Relaxed structures from a DFT study of these cases:
- bis(ethylcyclopentadienyl)ruthenium adsorbed on a full inhibitor layer of diethyl sulfide (bound by Et2S → C2H5S* + C2H5*; 2.5 per nm²) on bare Ru(0001)
- the reaction Ru(EtCp)2 → C14H17Ru* + H* (by C-H scission; Ru(EtCp)2 = bis(ethylcyclopentadienyl)ruthenium) at a full inhibitor layer of diethyl sulfide (bound by Et2S → C2H5S* + C2H5*; 2.5 per nm²) on bare Ru(0001)
- the reaction [C2H5S]* + Ru(EtCp)2 → EtCp* + [C2H5S]Ru(EtCp) (Ru(EtCp)2 = bis(ethylcyclopentadienyl)ruthenium) at a full inhibitor layer of diethyl sulfide (bound by Et2S → C2H5S* + C2H5*; 2.5 per nm²) on bare Ru(0001)
- bis(ethylcyclopentadienyl)ruthenium adsorbed on a full inhibitor layer of diethyl sulfide (bound by Et2S → C2H5S* + C2H5*; 2.5 per nm²), less one molecule per cell, on bare Ru(0001)
- the reaction Ru(EtCp)2 → C14H17Ru* + H* (by C-H scission; Ru(EtCp)2 = bis(ethylcyclopentadienyl)ruthenium) at a full inhibitor layer of diethyl sulfide (bound by Et2S → C2H5S* + C2H5*; 2.5 per nm²), less one molecule per cell, on bare Ru(0001)

They can include metastable forms and reference structures, such as a clean host or a free molecule. Learned potentials proposed many of the starting structures, and made any amorphous part.

A slab (C30H58Ru101S4), relaxed in r2SCAN+rVV10 with the first 50 atoms held:
193
Lattice="13.485 0 0 -6.7425 11.6784 0 0 0 30" pbc="T T F"
Ru 0 1.557 6
Ru 2.697 1.557 6
Ru 5.394 1.557 6
Ru 8.091 1.557 6
Ru 10.788 1.557 6
Ru -1.349 3.893 6
Ru 1.348 3.893 6
Ru 4.045 3.893 6
Ru 6.742 3.893 6
Ru 9.439 3.893 6
Ru -2.697 6.229 6
Ru 0 6.229 6
Ru 2.697 6.229 6
Ru 5.394 6.229 6
Ru 8.091 6.229 6
Ru -4.046 8.564 6
Ru -1.349 8.564 6
Ru 1.348 8.564 6
Ru 4.045 8.564 6
Ru 6.742 8.564 6
Ru -5.394 10.9 6
Ru -2.697 10.9 6
Ru 0 10.9 6
Ru 2.697 10.9 6
Ru 5.394 10.9 6
Ru 1.348 0.779 8.126
Ru 4.045 0.779 8.126
Ru 6.742 0.779 8.126
Ru 9.439 0.779 8.126
Ru 12.136 0.779 8.126
Ru 0 3.114 8.126
Ru 2.697 3.114 8.126
Ru 5.394 3.114 8.126
Ru 8.091 3.114 8.126
Ru 10.788 3.114 8.126
Ru -1.349 5.45 8.126
Ru 1.348 5.45 8.126
Ru 4.045 5.45 8.126
Ru 6.742 5.45 8.126
Ru 9.439 5.45 8.126
Ru -2.697 7.786 8.126
Ru 0 7.786 8.126
Ru 2.697 7.786 8.126
Ru 5.394 7.786 8.126
Ru 8.091 7.786 8.126
Ru -4.046 10.121 8.126
Ru -1.349 10.121 8.126
Ru 1.348 10.121 8.126
Ru 4.045 10.121 8.126
Ru 6.742 10.121 8.126
Ru -0.001 1.553 10.231
Ru 5.397 1.579 10.242
Ru 10.778 1.558 10.23
Ru 4.059 3.878 10.249
Ru 6.733 3.881 10.238
Ru -2.695 6.232 10.238
Ru 0.004 6.229 10.223
Ru 8.097 6.225 10.247
Ru -4.047 8.561 10.238
Ru -1.349 8.559 10.245
Ru 4.046 8.563 10.233
Ru -2.694 10.885 10.244
Ru 5.382 10.905 10.242
Ru 2.685 1.556 10.264
Ru 8.095 1.557 10.272
Ru -1.354 3.897 10.254
Ru 1.347 3.896 10.26
Ru 9.439 3.893 10.254
Ru 2.688 6.226 10.253
Ru 5.399 6.226 10.269
Ru 6.741 8.547 10.255
Ru 1.333 8.569 10.276
Ru -5.387 10.908 10.258
Ru -0.007 10.897 10.251
Ru 2.7 10.921 10.257
Ru 4.036 0.736 12.277
Ru 1.356 0.757 12.339
Ru 6.714 0.786 12.286
Ru 12.093 0.76 12.311
Ru -0.013 3.11 12.313
Ru 2.735 3.137 12.312
Ru 8.097 3.129 12.312
Ru 10.767 3.112 12.284
Ru -1.397 5.421 12.332
Ru 1.345 5.445 12.33
Ru 4.032 5.432 12.287
Ru 9.401 5.379 12.318
Ru 6.762 5.455 12.297
Ru -2.707 7.786 12.317
Ru 2.689 7.786 12.307
Ru 5.424 7.763 12.337
Ru 8.066 7.775 12.326
Ru -4.055 10.13 12.321
Ru 1.346 10.141 12.301
Ru 4.059 10.129 12.308
Ru 6.741 10.118 12.26
Ru -1.311 10.193 12.335
Ru 9.42 0.753 12.374
Ru 5.315 3.145 12.358
Ru -0.015 7.831 12.355
S -0.076 1.545 13.996
S -0.023 6.218 13.995
S 4.032 8.541 14.007
S -4.106 8.592 14.024
C 8.363 4.673 14.104
C -1.325 11.524 14.065
H 4.46 0.444 14.223
H 6.214 0.652 14.194
C 4.21 3.33 14.229
H 8.083 3.577 14.249
H 3.122 2.974 14.259
C 9.107 0.065 14.394
H 7.407 5.205 14.358
H 3.692 5.485 14.374
H 1.671 10.864 14.447
H 3.339 11.331 14.675
H 4.685 2.559 14.851
C 4.247 4.686 14.923
H 10.297 4.407 15.064
H 5.267 5.036 15.068
C 9.382 4.989 15.209
H 9.669 6.042 15.173
H 7.709 1.532 15.252
H -1.96 9.876 15.324
H -0.225 10.148 15.327
C -1.194 10.651 15.318
C 8.69 1.09 15.446
H -5.841 10.47 15.424
H 9.409 1.914 15.466
C -0.34 1.676 15.814
C 0.066 6.108 15.835
C 3.868 8.481 15.846
C -4.468 8.857 15.827
H -4.206 10.998 15.794
H -1.232 2.298 15.922
H 3.748 4.671 15.905
H 1.147 3.22 16.025
H -0.106 5.055 16.063
H 1.098 6.366 16.089
H 3.882 7.42 16.109
H 8.285 8.092 16.087
H 2.877 8.891 16.061
C -4.972 10.265 16.056
H 12.919 0.667 16.166
H 8.977 4.782 16.203
H -1.957 6.752 16.184
H -0.766 8.057 16.223
H 5.954 8.908 16.172
H -1.286 11.244 16.238
H 6.133 6.586 16.304
H 4.901 10.32 16.294
H 1.735 1.601 16.4
H -3.541 8.65 16.366
H 8.663 0.644 16.451
C 0.875 2.268 16.487
C -0.946 7.017 16.496
C 4.979 9.255 16.521
H 6.562 3.951 16.702
H -5.255 10.405 17.105
C 6.628 6.144 17.157
C 6.853 4.749 17.371
H 0.678 2.441 17.547
H 9.614 2.968 17.614
H 3.034 3.454 17.583
H -0.883 6.924 17.584
H 4.934 9.115 17.605
H 5.257 2.379 17.887
H 3.964 1.172 17.958
H 2.912 6.022 18.096
C 7.212 6.854 18.251
H 7.21 7.925 18.387
C 4.394 2.041 18.462
C 3.363 3.156 18.581
C 7.577 4.586 18.596
C 9.555 3.045 18.701
H 7.475 2.477 18.836
H 10.213 3.857 19.016
Ru 5.655 5.53 19.006
C 3.482 5.727 18.967
H 9.934 2.113 19.126
H 2.472 2.767 19.09
C 7.797 5.896 19.134
C 8.115 3.306 19.151
C 3.82 4.378 19.311
H 4.751 1.714 19.441
C 4.012 6.601 19.963
H 3.917 7.676 19.985
H 8.316 6.114 20.055
H 8.071 3.34 20.244
C 4.565 4.431 20.533
C 4.684 5.797 20.934
H 4.967 3.581 21.064
H 5.189 6.157 21.817

A slab (C30H58Ru101S4), relaxed in r2SCAN+rVV10 with the first 50 atoms held:
193
Lattice="13.485 0 0 -6.7425 11.6784 0 0 0 30" pbc="T T F"
Ru 0 1.557 6
Ru 2.697 1.557 6
Ru 5.394 1.557 6
Ru 8.091 1.557 6
Ru 10.788 1.557 6
Ru -1.349 3.893 6
Ru 1.348 3.893 6
Ru 4.045 3.893 6
Ru 6.742 3.893 6
Ru 9.439 3.893 6
Ru -2.697 6.229 6
Ru 0 6.229 6
Ru 2.697 6.229 6
Ru 5.394 6.229 6
Ru 8.091 6.229 6
Ru -4.046 8.564 6
Ru -1.349 8.564 6
Ru 1.348 8.564 6
Ru 4.045 8.564 6
Ru 6.742 8.564 6
Ru -5.394 10.9 6
Ru -2.697 10.9 6
Ru 0 10.9 6
Ru 2.697 10.9 6
Ru 5.394 10.9 6
Ru 1.348 0.779 8.126
Ru 4.045 0.779 8.126
Ru 6.742 0.779 8.126
Ru 9.439 0.779 8.126
Ru 12.136 0.779 8.126
Ru 0 3.114 8.126
Ru 2.697 3.114 8.126
Ru 5.394 3.114 8.126
Ru 8.091 3.114 8.126
Ru 10.788 3.114 8.126
Ru -1.349 5.45 8.126
Ru 1.348 5.45 8.126
Ru 4.045 5.45 8.126
Ru 6.742 5.45 8.126
Ru 9.439 5.45 8.126
Ru -2.697 7.786 8.126
Ru 0 7.786 8.126
Ru 2.697 7.786 8.126
Ru 5.394 7.786 8.126
Ru 8.091 7.786 8.126
Ru -4.046 10.121 8.126
Ru -1.349 10.121 8.126
Ru 1.348 10.121 8.126
Ru 4.045 10.121 8.126
Ru 6.742 10.121 8.126
Ru 0.002 1.553 10.232
Ru 10.783 1.557 10.234
Ru -1.357 3.897 10.243
Ru 4.048 3.902 10.229
Ru -2.696 6.229 10.236
Ru 0 6.231 10.221
Ru 8.1 6.226 10.247
Ru -4.047 8.563 10.237
Ru -1.349 8.56 10.242
Ru 4.048 8.562 10.236
Ru -2.695 10.893 10.245
Ru 5.383 10.906 10.248
Ru 2.69 1.555 10.267
Ru 5.394 1.567 10.254
Ru 8.099 1.554 10.269
Ru 1.345 3.9 10.26
Ru 6.734 3.882 10.253
Ru 9.442 3.891 10.257
Ru 2.694 6.228 10.252
Ru 5.391 6.228 10.26
Ru 6.74 8.549 10.257
Ru 1.337 8.568 10.266
Ru -5.387 10.91 10.255
Ru -0.004 10.899 10.252
Ru 2.705 10.919 10.255
Ru 4.036 0.739 12.298
Ru 1.365 0.764 12.342
Ru 6.721 0.779 12.284
Ru 12.102 0.763 12.319
Ru -0.013 3.109 12.304
Ru 2.719 3.144 12.303
Ru 5.374 3.136 12.313
Ru 8.111 3.12 12.31
Ru 10.777 3.119 12.284
Ru -1.404 5.419 12.329
Ru 1.339 5.45 12.336
Ru 4.037 5.376 12.327
Ru 9.4 5.378 12.33
Ru 6.771 5.462 12.297
Ru -2.706 7.786 12.315
Ru -0.017 7.828 12.339
Ru 2.692 7.778 12.315
Ru 5.412 7.758 12.339
Ru 8.065 7.781 12.327
Ru -4.055 10.135 12.318
Ru 1.353 10.128 12.295
Ru 4.059 10.131 12.313
Ru 6.74 10.117 12.263
Ru -1.312 10.192 12.328
Ru 9.414 0.75 12.373
S -0.031 1.572 14.008
C 4.046 4.032 14.048
S -0.086 6.249 13.997
S -4.093 8.596 14.02
S 4.041 8.568 14.007
C 8.311 4.694 14.085
C -1.352 11.496 14.098
H 3.176 3.305 14.212
H 4.952 3.346 14.224
H 8.077 3.581 14.22
H 4.423 0.388 14.28
H 6.16 0.617 14.28
H 7.303 5.173 14.291
C 8.936 0.204 14.407
H 1.862 10.819 14.484
H 8.079 0.797 14.733
H -1.76 9.571 15.069
H 4.234 11.565 15.115
H 10.135 4.455 15.233
H 3.1 5.575 15.217
H 4.859 5.652 15.229
C -1.193 10.486 15.246
C 4.008 4.968 15.26
C 9.209 5.033 15.284
H 9.489 6.089 15.277
H -0.143 10.2 15.328
C 10.077 0.439 15.393
H 10.345 1.499 15.404
H -5.621 10.583 15.49
H 6.78 2.483 15.556
H 1.237 3.629 15.64
C -0.052 1.911 15.824
C -0.403 6.426 15.805
C 4.085 8.655 15.848
C -4.335 8.892 15.842
H -3.952 11.014 15.82
H -1.378 6.917 15.86
H 6.218 8.426 15.946
H -0.984 2.454 15.996
H 0.809 8.196 15.992
H 5.674 10.105 15.955
H 2.082 2.135 16.067
H 3.289 9.347 16.131
C -4.751 10.324 16.096
C 1.167 2.711 16.23
H 4.028 4.426 16.215
H 8.708 4.81 16.235
H -0.494 5.411 16.2
H 3.834 7.655 16.203
H 8.394 8.169 16.152
H -1.509 10.907 16.208
H -0.109 0.942 16.325
H -3.39 8.638 16.326
C 5.447 9.103 16.323
H 9.79 0.154 16.417
H 1.649 6.7 16.397
C 0.695 7.223 16.473
C 6.671 2.786 16.6
H 6.55 3.871 16.632
H 4.569 2.313 16.653
H 7.601 2.535 17.115
H 5.614 1.012 17.175
C 5.473 2.098 17.234
H 5.776 6.015 17.209
H -4.994 10.467 17.154
H 1.11 2.98 17.289
H 5.486 9.108 17.416
H 0.471 7.378 17.532
H 3.209 6.136 18.059
C 5.445 6.111 18.232
H 7.862 8.264 18.43
H 8.164 5.745 18.459
C 5.229 2.456 18.664
C 4.091 6.185 18.678
H 3.001 2.491 18.775
H -4.107 7.786 19.203
C 3.948 2.575 19.287
C 7.799 6.29 19.334
C 8.291 7.739 19.286
C 6.308 6.215 19.368
H 7.283 2.551 19.558
Ru 5.043 4.446 19.59
C 6.213 2.605 19.694
C 4.108 6.35 20.097
H 8.213 5.788 20.213
H 7.994 8.28 20.187
C 5.471 6.369 20.519
C 4.136 2.792 20.684
H 3.243 6.451 20.734
C 5.54 2.809 20.936
H 3.357 2.909 21.421
H 5.82 6.488 21.535
H 6.01 2.939 21.899

A slab (C16H40Ru100S4), relaxed in r2SCAN+rVV10 with the first 50 atoms held:
160
Lattice="13.485 0 0 -6.7425 11.6784 0 0 0 25" pbc="T T F"
Ru 0 1.557 6
Ru 2.697 1.557 6
Ru 5.394 1.557 6
Ru 8.091 1.557 6
Ru 10.788 1.557 6
Ru -1.349 3.893 6
Ru 1.348 3.893 6
Ru 4.045 3.893 6
Ru 6.742 3.893 6
Ru 9.439 3.893 6
Ru -2.697 6.229 6
Ru 0 6.229 6
Ru 2.697 6.229 6
Ru 5.394 6.229 6
Ru 8.091 6.229 6
Ru -4.046 8.564 6
Ru -1.349 8.564 6
Ru 1.348 8.564 6
Ru 4.045 8.564 6
Ru 6.742 8.564 6
Ru -5.394 10.9 6
Ru -2.697 10.9 6
Ru 0 10.9 6
Ru 2.697 10.9 6
Ru 5.394 10.9 6
Ru 1.348 0.779 8.126
Ru 4.045 0.779 8.126
Ru 6.742 0.779 8.126
Ru 9.439 0.779 8.126
Ru 12.136 0.779 8.126
Ru 0 3.114 8.126
Ru 2.697 3.114 8.126
Ru 5.394 3.114 8.126
Ru 8.091 3.114 8.126
Ru 10.788 3.114 8.126
Ru -1.349 5.45 8.126
Ru 1.348 5.45 8.126
Ru 4.045 5.45 8.126
Ru 6.742 5.45 8.126
Ru 9.439 5.45 8.126
Ru -2.697 7.786 8.126
Ru 0 7.786 8.126
Ru 2.697 7.786 8.126
Ru 5.394 7.786 8.126
Ru 8.091 7.786 8.126
Ru -4.046 10.121 8.126
Ru -1.349 10.121 8.126
Ru 1.348 10.121 8.126
Ru 4.045 10.121 8.126
Ru 6.742 10.121 8.126
Ru 0.002 1.552 10.232
Ru 5.395 1.568 10.249
Ru 10.783 1.556 10.235
Ru -1.358 3.897 10.244
Ru 4.048 3.904 10.228
Ru 6.735 3.883 10.25
Ru -2.696 6.229 10.24
Ru -0.001 6.231 10.222
Ru 8.1 6.227 10.248
Ru -4.047 8.563 10.239
Ru -1.349 8.56 10.243
Ru 4.049 8.562 10.236
Ru -2.696 10.892 10.245
Ru 5.383 10.906 10.248
Ru 2.69 1.556 10.268
Ru 8.1 1.554 10.265
Ru 1.345 3.9 10.261
Ru 9.441 3.891 10.258
Ru 2.694 6.227 10.252
Ru 5.39 6.229 10.259
Ru 6.74 8.549 10.257
Ru 1.336 8.568 10.265
Ru -5.386 10.909 10.255
Ru -0.004 10.898 10.251
Ru 2.705 10.919 10.255
Ru 4.036 0.741 12.295
Ru 1.365 0.764 12.341
Ru 6.722 0.778 12.28
Ru 12.103 0.762 12.318
Ru -0.013 3.109 12.304
Ru 2.72 3.146 12.303
Ru 5.376 3.136 12.306
Ru 8.108 3.121 12.307
Ru 10.777 3.121 12.285
Ru -1.405 5.418 12.332
Ru 4.04 5.378 12.332
Ru 9.397 5.373 12.335
Ru 1.34 5.45 12.337
Ru 6.771 5.463 12.294
Ru -2.704 7.787 12.318
Ru -0.016 7.83 12.341
Ru 2.69 7.776 12.313
Ru 5.41 7.758 12.339
Ru 8.067 7.782 12.328
Ru -4.054 10.134 12.321
Ru 1.349 10.124 12.293
Ru 4.057 10.131 12.315
Ru 6.741 10.117 12.263
Ru -1.31 10.196 12.334
Ru 9.416 0.751 12.373
S -0.026 1.569 14.005
C 4.074 4.038 14.043
S -0.085 6.25 13.997
S -4.089 8.593 14.026
S 4.034 8.565 14.005
C 8.276 4.679 14.083
C -1.327 11.522 14.083
H 6.191 0.655 14.229
H 3.196 3.316 14.199
H 4.977 3.33 14.194
H 8.019 3.57 14.224
H 4.45 0.428 14.252
H 7.273 5.177 14.274
C 8.973 0.261 14.428
H 1.864 10.892 14.518
H 8.139 0.89 14.753
H 4.264 11.552 15.112
H -1.815 9.725 15.225
H 10.078 4.42 15.257
C 4.067 4.915 15.302
C 9.163 5.015 15.292
H 3.176 5.546 15.295
H 4.939 5.571 15.313
H 9.46 6.064 15.279
H -0.137 10.224 15.332
C -1.162 10.595 15.295
C 10.134 0.466 15.395
H 10.446 1.514 15.387
H -5.611 10.59 15.468
H 1.31 3.559 15.711
C 0.001 1.852 15.83
C -0.409 6.449 15.802
H -1.372 6.964 15.842
C 4.092 8.649 15.847
C -4.332 8.902 15.847
H -3.945 11.023 15.804
H 6.217 8.364 15.921
H 5.719 10.055 15.911
H 2.147 2.025 15.971
H -0.909 2.416 16.043
H 0.874 8.171 15.954
H 3.317 9.362 16.135
C -4.746 10.337 16.084
C 1.255 2.599 16.231
H 4.066 4.314 16.221
H 8.645 4.809 16.237
H -0.528 5.44 16.205
H 3.818 7.655 16.202
H 8.398 8.184 16.168
H -1.371 11.119 16.236
H -0.073 0.869 16.299
H -3.385 8.654 16.332
C 5.472 9.066 16.299
H 9.85 0.207 16.427
H 1.632 6.66 16.465
C 0.701 7.227 16.475
H -4.998 10.494 17.137
H 1.261 2.782 17.309
H 5.529 9.094 17.391
H 0.442 7.442 17.515

A slab (C16H40Ru100S4), relaxed in r2SCAN+rVV10 with the first 50 atoms held:
160
Lattice="13.485 0 0 -6.7425 11.6784 0 0 0 25" pbc="T T F"
Ru 0 1.557 6
Ru 2.697 1.557 6
Ru 5.394 1.557 6
Ru 8.091 1.557 6
Ru 10.788 1.557 6
Ru -1.349 3.893 6
Ru 1.348 3.893 6
Ru 4.045 3.893 6
Ru 6.742 3.893 6
Ru 9.439 3.893 6
Ru -2.697 6.229 6
Ru 0 6.229 6
Ru 2.697 6.229 6
Ru 5.394 6.229 6
Ru 8.091 6.229 6
Ru -4.046 8.564 6
Ru -1.349 8.564 6
Ru 1.348 8.564 6
Ru 4.045 8.564 6
Ru 6.742 8.564 6
Ru -5.394 10.9 6
Ru -2.697 10.9 6
Ru 0 10.9 6
Ru 2.697 10.9 6
Ru 5.394 10.9 6
Ru 1.348 0.779 8.126
Ru 4.045 0.779 8.126
Ru 6.742 0.779 8.126
Ru 9.439 0.779 8.126
Ru 12.136 0.779 8.126
Ru 0 3.114 8.126
Ru 2.697 3.114 8.126
Ru 5.394 3.114 8.126
Ru 8.091 3.114 8.126
Ru 10.788 3.114 8.126
Ru -1.349 5.45 8.126
Ru 1.348 5.45 8.126
Ru 4.045 5.45 8.126
Ru 6.742 5.45 8.126
Ru 9.439 5.45 8.126
Ru -2.697 7.786 8.126
Ru 0 7.786 8.126
Ru 2.697 7.786 8.126
Ru 5.394 7.786 8.126
Ru 8.091 7.786 8.126
Ru -4.046 10.121 8.126
Ru -1.349 10.121 8.126
Ru 1.348 10.121 8.126
Ru 4.045 10.121 8.126
Ru 6.742 10.121 8.126
Ru 5.402 1.565 10.245
Ru 10.778 1.567 10.223
Ru 1.349 3.889 10.241
Ru 9.449 3.876 10.247
Ru 0.002 6.228 10.225
Ru 5.397 6.218 10.229
Ru 8.076 6.226 10.249
Ru -4.042 8.558 10.238
Ru -1.34 8.557 10.238
Ru 4.052 8.561 10.232
Ru -2.694 10.886 10.249
Ru 5.383 10.908 10.242
Ru 0.006 1.553 10.258
Ru 2.698 1.568 10.253
Ru 8.1 1.558 10.27
Ru -1.358 3.888 10.254
Ru 4.032 3.882 10.254
Ru 6.736 3.898 10.266
Ru -2.686 6.221 10.266
Ru 2.692 6.226 10.259
Ru 1.338 8.567 10.273
Ru 6.743 8.551 10.257
Ru -5.378 10.906 10.254
Ru 0 10.895 10.251
Ru 2.707 10.924 10.259
Ru 4.04 0.739 12.272
Ru 1.33 0.793 12.337
Ru 6.732 0.766 12.288
Ru 12.144 0.798 12.318
Ru 0.003 3.106 12.289
Ru 5.348 3.132 12.321
Ru 8.091 3.122 12.308
Ru 10.819 3.103 12.292
Ru -1.385 5.409 12.348
Ru 1.377 5.437 12.322
Ru 4.057 5.429 12.287
Ru 9.439 5.414 12.293
Ru 5.427 7.743 12.311
Ru -2.691 7.788 12.314
Ru -0.006 7.824 12.346
Ru 2.704 7.781 12.315
Ru 8.069 7.774 12.325
Ru -4.033 10.117 12.322
Ru 1.357 10.13 12.296
Ru 4.056 10.111 12.298
Ru 6.745 10.131 12.291
Ru -1.304 10.192 12.338
Ru 9.434 0.759 12.366
Ru 2.751 3.124 12.362
Ru 6.817 5.409 12.352
S -0.012 6.228 13.986
S -4.06 8.539 14.019
S 4.127 8.534 14.028
S -0.027 0.153 14.116
C 7.996 4.745 14.063
C -1.29 11.508 14.081
H 4.501 0.422 14.245
H 6.253 0.632 14.209
C 3.841 3.231 14.237
H 8.175 3.63 14.23
H 9.055 5.164 14.206
H 4.971 3.02 14.25
C 9.192 0.148 14.414
H 1.764 10.953 14.512
H 4.035 5.409 14.558
H 3.435 11.424 14.666
H 3.468 2.359 14.789
H -0.746 2.953 14.99
C 3.623 4.505 15.05
H 1.003 2.744 15.176
H 2.558 4.691 15.192
H 7.001 6.27 15.249
H 7.814 1.624 15.275
C 7.228 5.204 15.309
H -1.894 9.828 15.318
H -0.166 10.137 15.328
C -1.144 10.619 15.322
C 8.81 1.206 15.443
H 9.517 2.041 15.413
H 6.281 4.67 15.386
C 0.032 2.513 15.624
C -0.162 1.02 15.751
C -0.067 6.434 15.818
H 1.063 8.263 15.758
C 4.641 8.345 15.801
H 5.732 8.365 15.767
C -4.161 8.435 15.869
H 4.11 4.459 16.035
H -1.044 6.878 16.018
H 7.626 9.756 16.012
H 12.328 0.769 16.129
H 2.037 6.831 16.07
H 4.319 7.343 16.095
H 8.792 7.507 16.079
H 7.8 5.013 16.227
H -0.037 5.428 16.24
H -3.134 8.34 16.226
H -4.303 10.562 16.178
H -1.25 11.199 16.247
C 1.079 7.306 16.283
H 0.59 0.559 16.394
C -4.857 9.655 16.431
H 4.451 10.408 16.392
H 8.826 0.792 16.462
H -0.022 2.983 16.611
H 2.985 9.461 16.64
C 4.075 9.429 16.691
H 1.01 7.49 17.359
H -4.934 9.583 17.52
H 4.366 9.251 17.73

A slab (C30H58Ru101S4), relaxed in r2SCAN+rVV10 with the first 50 atoms held:
193
Lattice="13.485 0 0 -6.7425 11.6784 0 0 0 30" pbc="T T F"
Ru 0 1.557 6
Ru 2.697 1.557 6
Ru 5.394 1.557 6
Ru 8.091 1.557 6
Ru 10.788 1.557 6
Ru -1.349 3.893 6
Ru 1.348 3.893 6
Ru 4.045 3.893 6
Ru 6.742 3.893 6
Ru 9.439 3.893 6
Ru -2.697 6.229 6
Ru 0 6.229 6
Ru 2.697 6.229 6
Ru 5.394 6.229 6
Ru 8.091 6.229 6
Ru -4.046 8.564 6
Ru -1.349 8.564 6
Ru 1.348 8.564 6
Ru 4.045 8.564 6
Ru 6.742 8.564 6
Ru -5.394 10.9 6
Ru -2.697 10.9 6
Ru 0 10.9 6
Ru 2.697 10.9 6
Ru 5.394 10.9 6
Ru 1.348 0.779 8.126
Ru 4.045 0.779 8.126
Ru 6.742 0.779 8.126
Ru 9.439 0.779 8.126
Ru 12.136 0.779 8.126
Ru 0 3.114 8.126
Ru 2.697 3.114 8.126
Ru 5.394 3.114 8.126
Ru 8.091 3.114 8.126
Ru 10.788 3.114 8.126
Ru -1.349 5.45 8.126
Ru 1.348 5.45 8.126
Ru 4.045 5.45 8.126
Ru 6.742 5.45 8.126
Ru 9.439 5.45 8.126
Ru -2.697 7.786 8.126
Ru 0 7.786 8.126
Ru 2.697 7.786 8.126
Ru 5.394 7.786 8.126
Ru 8.091 7.786 8.126
Ru -4.046 10.121 8.126
Ru -1.349 10.121 8.126
Ru 1.348 10.121 8.126
Ru 4.045 10.121 8.126
Ru 6.742 10.121 8.126
Ru 5.4 1.546 10.246
Ru -0.001 1.552 10.241
Ru 2.705 1.566 10.232
Ru 10.793 1.572 10.246
Ru 1.343 3.882 10.24
Ru 4.036 3.895 10.244
Ru 6.74 3.898 10.243
Ru -0.001 6.227 10.245
Ru 2.702 6.222 10.249
Ru 5.391 6.222 10.205
Ru 8.083 6.228 10.241
Ru 6.741 8.55 10.232
Ru -4.042 8.557 10.233
Ru 4.051 8.566 10.225
Ru -5.376 10.893 10.246
Ru -0.012 10.89 10.247
Ru 2.703 10.909 10.237
Ru 5.384 10.916 10.247
Ru 8.11 1.571 10.276
Ru -1.364 3.875 10.295
Ru 9.442 3.87 10.274
Ru -2.685 6.212 10.27
Ru -1.336 8.569 10.257
Ru 1.341 8.559 10.274
Ru -2.686 10.882 10.278
Ru 6.746 10.12 12.248
Ru 1.372 0.751 12.288
Ru 4.02 0.781 12.282
Ru 6.741 0.778 12.28
Ru 12.157 0.765 12.332
Ru 0.017 3.088 12.331
Ru 2.777 3.11 12.326
Ru 5.362 3.111 12.283
Ru 8.023 3.148 12.328
Ru -1.339 5.436 12.341
Ru 1.418 5.419 12.309
Ru 4.05 5.438 12.272
Ru 6.775 5.429 12.298
Ru 9.441 5.451 12.274
Ru -2.711 7.789 12.31
Ru 0.017 7.795 12.342
Ru 2.724 7.777 12.313
Ru 5.43 7.753 12.288
Ru 8.067 7.767 12.304
Ru -4.051 10.12 12.323
Ru 4.082 10.128 12.303
Ru 1.347 10.157 12.3
Ru 9.415 0.691 12.354
Ru -1.337 10.135 12.384
Ru 10.756 3.163 12.533
H 9.409 2.258 13.294
S 0.138 6.21 14.016
S 4.185 8.595 14.021
S 0.113 1.28 14.095
C 3.945 2.542 14.101
S -4.122 8.406 14.069
H 5.039 2.847 14.226
H 1.508 10.44 14.21
C 1.943 11.505 14.182
H 3.979 1.447 14.343
C 7.327 4.845 14.271
H 6.891 1.143 14.361
H 7.428 3.745 14.431
C -1.529 10.398 14.535
C 10.838 3.562 14.626
H 8.293 5.236 14.612
H 5.217 5.232 14.742
H -2.606 10.433 14.709
H 2.874 11.356 14.734
H -3.138 5.727 14.79
H -1.162 11.388 14.797
C 7.753 0.742 14.945
H 2.14 3.044 15.217
H 3.33 4.328 15.162
C 6.213 5.407 15.161
H 6.33 6.49 15.229
H 6.923 10.873 15.238
H 8.314 1.623 15.262
C 3.212 3.249 15.25
C -2.73 4.843 15.258
H -1.314 8.367 15.25
H 0.172 9.285 15.341
H 2.756 6.345 15.392
H 11.562 1.657 15.513
C -0.912 9.36 15.46
C 0.296 0.216 15.613
C 11.438 2.72 15.627
H 2.45 0.14 15.655
H 1.968 7.876 15.742
H 5.844 8.76 15.706
H 7.299 0.258 15.818
C 0.647 6.183 15.793
H 8.672 6.903 15.812
C -4.154 7.772 15.823
C 4.76 8.658 15.786
C 1.993 6.82 16.011
H -3.137 7.437 16.026
H 0.627 5.126 16.061
H 4.369 10.752 16.121
H 3.601 2.937 16.229
H 6.217 4.99 16.173
H 4.534 7.677 16.209
C 1.621 0.428 16.305
H 12.943 0.457 16.269
H -0.139 6.706 16.336
H 6.909 3.044 16.466
C -2.007 4.842 16.492
H -1.115 9.6 16.516
H 1.753 1.467 16.596
H 7.911 9.221 16.575
H 3.049 9.694 16.625
C 4.135 9.787 16.573
C -1.534 3.507 16.719
Ru 9.815 3.572 16.824
C -4.588 8.82 16.817
H -3.879 9.647 16.842
H -1.834 5.692 17.135
H 2.278 6.729 17.064
C 7.674 3.18 17.214
H -5.078 11.502 17.213
H 0.412 2.928 17.302
H 8.371 1.087 17.574
H 7.661 5.393 17.618
H 4.525 9.787 17.595
C 8.443 2.136 17.808
C -0.565 3.088 17.779
C 8.066 4.414 17.822
H -4.637 8.379 17.817
H 10.985 0.617 18.192
H -0.851 2.116 18.193
H 0.058 5.03 18.519
C 9.31 2.702 18.786
C 9.081 4.117 18.783
C -0.394 4.111 18.897
C 10.573 0.555 19.202
H 2.956 11.581 19.158
H -1.357 4.376 19.338
H 9.579 4.835 19.419
C 10.205 1.943 19.713
H 0.252 3.725 19.687
H 11.309 0.079 19.851
H 11.111 2.523 19.904
H 9.702 1.849 20.683
